Relaxed surfaces of Mg4Rh6PtAs6 (Im-3m)

Miller indices refer to the conventional cell with roughly a = 8.1 Å. A slab's termination, or an adsorbate's site, needn't be the most stable one. Unless it was free, the lattice is the bulk crystal's, which may come from another functional.

A (111) slab with CH3 added as an adsorbate (As48CH3Mg32Pt8Rh48), relaxed in RPBE with the first 95 atoms held:
140
Lattice="11.6709 0 0 0 20.2146 0 0 0 23.8693" pbc="T T F"
Pt 0 20.208 6.587
As 1.942 5.639 6.747
As 9.729 5.639 6.747
As 0 8.993 6.743
As 3.908 15.712 6.748
As 7.763 15.712 6.748
As 5.835 19.059 6.752
Mg 5.835 3.379 6.855
Mg 0 13.466 6.863
Rh 4.431 0.792 7.237
Rh 7.24 0.792 7.237
Mg 0 3.387 7.233
Rh 2.916 3.453 7.243
Rh 8.755 3.453 7.243
Rh 4.331 5.903 7.243
Rh 7.34 5.903 7.243
Mg 2.873 8.404 7.247
Mg 8.798 8.404 7.247
Rh 1.426 10.916 7.249
Rh 10.245 10.916 7.249
Rh 2.943 13.513 7.244
Mg 5.835 13.513 7.248
Rh 8.728 13.513 7.244
Rh 1.529 15.961 7.244
Rh 10.141 15.961 7.244
Mg 2.914 18.527 7.231
Mg 8.757 18.527 7.231
As 1.989 1.158 7.292
As 9.682 1.158 7.292
As 5.835 7.932 7.317
As 3.943 11.193 7.312
As 7.728 11.193 7.312
As 0 17.906 7.287
Pt 0 6.748 8.276
Pt 5.835 16.835 8.276
As 3.975 2.295 9.166
As 7.696 2.295 9.166
As 5.835 5.517 9.166
As 1.86 12.403 9.166
As 9.811 12.403 9.166
As 0 15.624 9.166
Mg 0 0 9.493
Rh 2.918 0 9.493
Mg 5.835 0 9.493
Rh 8.753 0 9.493
Rh 1.459 2.527 9.493
Rh 10.212 2.527 9.493
Mg 2.918 5.054 9.493
Mg 8.753 5.054 9.493
Rh 4.377 7.58 9.493
Rh 7.294 7.58 9.493
Mg 0 10.107 9.493
Rh 2.918 10.107 9.493
Mg 5.835 10.107 9.493
Rh 8.753 10.107 9.493
Rh 4.377 12.634 9.493
Rh 7.294 12.634 9.493
Mg 2.918 15.161 9.493
Mg 8.753 15.161 9.493
Rh 1.459 17.688 9.493
Rh 10.212 17.688 9.493
As 0 4.59 9.821
As 1.86 7.812 9.821
As 9.811 7.812 9.821
As 5.835 14.698 9.821
As 3.975 17.919 9.821
As 7.696 17.919 9.821
Pt 5.835 3.369 10.685
Pt 0 13.476 10.685
As 0 2.148 11.548
As 3.975 9.033 11.548
As 7.696 9.033 11.548
As 5.835 12.255 11.548
As 1.86 19.141 11.548
As 9.811 19.141 11.548
Mg 2.918 1.685 11.876
Mg 8.753 1.685 11.876
Rh 1.459 4.211 11.876
Rh 10.212 4.211 11.876
Mg 0 6.738 11.876
Rh 2.918 6.738 11.876
Mg 5.835 6.738 11.876
Rh 8.753 6.738 11.876
Rh 1.459 9.265 11.876
Rh 10.212 9.265 11.876
Mg 2.918 11.792 11.876
Mg 8.753 11.792 11.876
Rh 4.377 14.319 11.876
Rh 7.294 14.319 11.876
Mg 0 16.846 11.876
Rh 2.918 16.846 11.876
Mg 5.835 16.846 11.876
Rh 8.753 16.846 11.876
Rh 4.377 19.372 11.876
Rh 7.294 19.372 11.876
As 5.837 1.235 12.188
As 3.964 4.444 12.217
As 7.708 4.442 12.214
As 0.004 11.298 12.221
As 1.867 14.546 12.187
As 9.817 14.552 12.188
Pt 0.004 0.01 13.093
Pt 5.854 10.093 13.059
As 0.009 8.912 14.043
As 3.855 15.665 14.04
Rh 4.314 0.889 14.117
Rh 7.362 0.887 14.119
Mg 0.002 3.326 14.122
Rh 2.887 3.332 14.133
Rh 8.787 3.334 14.133
As 1.891 5.653 14.063
As 9.784 5.658 14.059
Rh 4.41 5.93 14.125
Rh 7.264 5.925 14.124
Mg 2.984 8.442 14.121
Mg 8.693 8.441 14.118
Rh 10.175 10.928 14.138
Mg 5.834 13.429 14.122
Rh 8.763 13.393 14.118
As 7.826 15.682 14.076
Rh 1.418 16.059 14.13
Rh 10.268 16.058 14.123
Mg 2.933 18.533 14.135
Mg 8.756 18.538 14.133
As 5.836 19.149 14.073
Rh 1.526 10.929 14.183
Rh 2.827 13.393 14.201
Mg 11.62 13.52 14.428
Mg 5.835 3.38 14.506
As 1.933 1.126 14.624
As 9.743 1.13 14.621
As 5.842 7.855 14.625
As 4.008 11.144 14.622
As 7.789 11.208 14.627
As 0.003 17.995 14.618
Pt 5.825 16.846 14.781
C 1.698 12.707 16.006
H 1.451 11.638 16.24
H 0.857 13.291 16.433
H 2.562 12.935 16.651
